Relaxed structures: Fm-3m Ir(100) on Pm-3m TmTl(100)

2 cells of Ir(100) on 1 of TmTl(100), with [010] along [010]; the film is strained by −3.3% and −3.3% in the plane and +2.5% along its normal. The learned potential PET-MAD placed the film on the substrate, for up to three pairs of terminations. DFT then relaxed up to 6 Å on each side of the interface, with the rest of the substrate held and the rest of the film rigid, and the same atoms of each slab alone.

The interface (14 Ir, 4 Tl and 4 Tm atoms), relaxed in r2SCAN+rVV10:
22
Lattice="3.7073 0 0 0 3.7073 0 0 0 40.96" pbc="T T F"
Tl 1.855 1.851 6.795
Tm 0.001 0 8.555
Tl 1.86 1.858 10.424
Tm 0 0 12.384
Tl 1.854 1.854 14.238
Tm 3.705 3.707 16.273
Tl 1.852 1.855 18.197
Tm 0 0.004 20.334
Ir 1.854 0.005 22.481
Ir 0.001 1.858 22.481
Ir 1.854 1.858 24.384
Ir 0.001 0.005 24.461
Ir 1.854 0.005 26.408
Ir 0.001 1.858 26.407
Ir 0.001 0.005 28.376
Ir 1.854 1.858 28.376
Ir 1.855 0.004 30.347
Ir 0.001 1.857 30.347
Ir 0.003 0.003 32.309
Ir 1.856 1.857 32.309
Ir 1.858 0.003 34.204
Ir 0.005 1.857 34.204

The slab of Pm-3m TmTl(100) alone (4 Tl and 4 Tm atoms), relaxed in r2SCAN+rVV10:
8
Lattice="3.7073 0 0 0 3.7073 0 0 0 26.88" pbc="T T F"
Tl 1.855 1.851 6.835
Tm 0.001 0 8.595
Tl 1.86 1.858 10.463
Tm 0 0 12.424
Tl 1.854 1.854 14.278
Tm 3.707 3.705 16.192
Tl 1.856 1.852 18.159
Tm 0.002 3.705 19.85

The strained slab of Fm-3m Ir(100) alone (14 Ir atoms), relaxed in r2SCAN+rVV10:
14
Lattice="3.7073 0 0 0 3.7073 0 0 0 25.6" pbc="T T F"
Ir 1.856 0.008 6.957
Ir 0.002 1.862 6.957
Ir 0.002 0.008 8.841
Ir 1.856 1.862 8.841
Ir 1.856 0.008 10.85
Ir 0.002 1.862 10.85
Ir 0.002 0.008 12.8
Ir 1.855 1.862 12.8
Ir 1.856 0.007 14.771
Ir 0.002 1.861 14.771
Ir 0.004 0.007 16.733
Ir 1.857 1.86 16.733
Ir 1.859 0.006 18.628
Ir 0.006 1.86 18.628
